Relaxed surfaces of MoAs2O6 (Fmm2)

Miller indices refer to the conventional cell with roughly a = 5.3 Å, b = 15.1 Å, c = 6.0 Å. A slab's termination, or an adsorbate's site, needn't be the most stable one. Unless it was free, the lattice is the bulk crystal's, which may come from another functional.

A (100) slab (8 As, 4 Mo and 24 O atoms), relaxed in r2SCAN+rVV10:
36
Lattice="5.9713 0 0 -2.9856 7.5979 0 0 0 25.2116" pbc="T T F"
O -2.048 7.557 7.103
O 0 3.938 7.739
O 2.1 5.822 8.178
As 4.44 3.185 8.258
O 5.132 1.531 8.52
Mo 2.968 7.461 8.479
As 0.595 5.124 8.991
O -1.845 7.326 9.781
O -1.367 3.797 9.953
O 1.547 3.945 9.958
O 1.136 7.4 10.191
O 2.448 1.802 11.014
As 0.917 2.751 11.171
Mo 2.866 0.008 11.349
As 3.897 4.744 11.354
O -0.574 5.769 11.543
O 0.819 0.186 12.405
O 1.549 3.595 12.641
O 4.534 3.595 12.571
O 3.805 0.186 12.807
O 2.412 5.769 13.668
Mo 5.852 0.008 13.862
As 0.911 4.744 13.858
As 3.902 2.751 14.041
O -0.537 1.802 14.197
O -1.85 7.4 15.021
O 1.619 3.797 15.258
O -1.439 3.945 15.253
O 1.141 7.326 15.431
As 3.581 5.124 16.221
O 2.147 1.531 16.691
Mo -0.017 7.461 16.732
As 1.454 3.185 16.953
O -0.886 5.822 17.034
O 2.985 3.938 17.473
O 0.938 7.557 18.108

A (110) slab (10 As, 5 Mo and 30 O atoms), relaxed in r2SCAN+rVV10:
45
Lattice="5.9713 0 0 0 8.0481 0 0 0 27.1224" pbc="T T F"
O 2.976 6.898 7.221
As 0.933 3.699 7.696
O 1.823 2.298 8.29
O 5.374 3.357 8.596
O 1.958 4.806 8.669
Mo 2.682 6.553 8.839
O 2.582 0.264 9.557
As 1.108 1.289 9.603
O 4.187 6.177 9.667
O 0.767 6.655 9.651
As 4.303 3.553 10.03
O 5.627 4.41 10.924
O 4.715 2.093 10.964
O 1.725 2.246 11.009
Mo 5.919 6.222 11.151
O 5.484 7.948 11.654
As 3.965 0.84 11.995
O 4.12 5.943 12.331
O 1.256 5.991 12.281
As 1.044 2.761 12.589
O 2.576 3.747 12.849
O 1.722 1.399 13.561
O 4.673 1.399 13.561
Mo 2.999 5.423 13.561
O 2.576 7.098 14.273
As 1.044 0.037 14.534
O 1.256 4.855 14.842
O 4.12 4.902 14.792
As 3.965 1.957 15.127
O 5.484 2.898 15.468
Mo 5.919 4.624 15.972
O 1.725 0.551 16.113
O 4.715 0.704 16.158
O 5.627 6.436 16.198
As 4.303 7.292 17.092
As 1.108 1.509 17.519
O 0.767 4.19 17.471
O 4.187 4.669 17.455
O 2.582 2.533 17.565
Mo 2.682 4.293 18.283
O 1.958 6.039 18.453
O 5.374 7.488 18.526
O 1.823 0.499 18.832
As 0.933 7.147 19.426
O 2.976 3.947 19.902

A (100) slab (12 As, 6 Mo and 36 O atoms), relaxed in r2SCAN+rVV10 with the first 22 atoms held:
54
Lattice="5.9713 0 0 -2.9856 7.5979 0 0 0 30.5192" pbc="T T F"
O 1.108 0 12.598
O 4.094 0 12.614
O -1.375 3.799 12.606
O 1.611 3.799 12.606
Mo 5.968 0 13.933
O -0.454 1.82 13.933
As 3.952 2.77 13.933
As 0.966 4.828 13.933
O 2.531 5.778 13.933
O 1.108 0 15.268
O 4.094 0 15.251
O -1.375 3.799 15.26
O 1.611 3.799 15.26
Mo 2.983 0 16.587
O 2.531 1.82 16.587
As 0.966 2.77 16.587
As 3.952 4.828 16.587
O -0.454 5.778 16.587
O 1.108 0 17.905
O 4.094 0 17.922
O -1.375 3.799 17.913
O 1.611 3.799 17.913
O -1.86 7.497 7.196
O 0.098 3.978 7.701
As 4.528 3.219 8.19
O 2.263 5.785 8.233
O 5.219 1.559 8.328
Mo -2.933 7.492 8.486
As 0.737 5.082 8.997
O -1.3 3.702 9.939
O 1.634 3.817 9.917
O -1.893 7.494 9.889
O 1.059 7.514 9.953
O 2.534 1.827 11.237
As 3.978 4.778 11.248
Mo 2.965 0.004 11.294
As 0.995 2.776 11.259
O -0.468 5.765 11.34
Mo 5.951 0.004 19.225
O 2.517 5.765 19.179
O -0.452 1.827 19.282
As 3.981 2.776 19.261
As 0.992 4.778 19.271
O 1.686 3.702 20.581
O -1.352 3.817 20.603
O -1.927 7.514 20.567
O 1.093 7.494 20.63
As 3.723 5.082 21.522
Mo 0.052 7.492 22.033
O 2.234 1.559 22.191
As 1.543 3.219 22.33
O -0.722 5.785 22.286
O 3.084 3.978 22.818
O 1.125 7.497 23.323
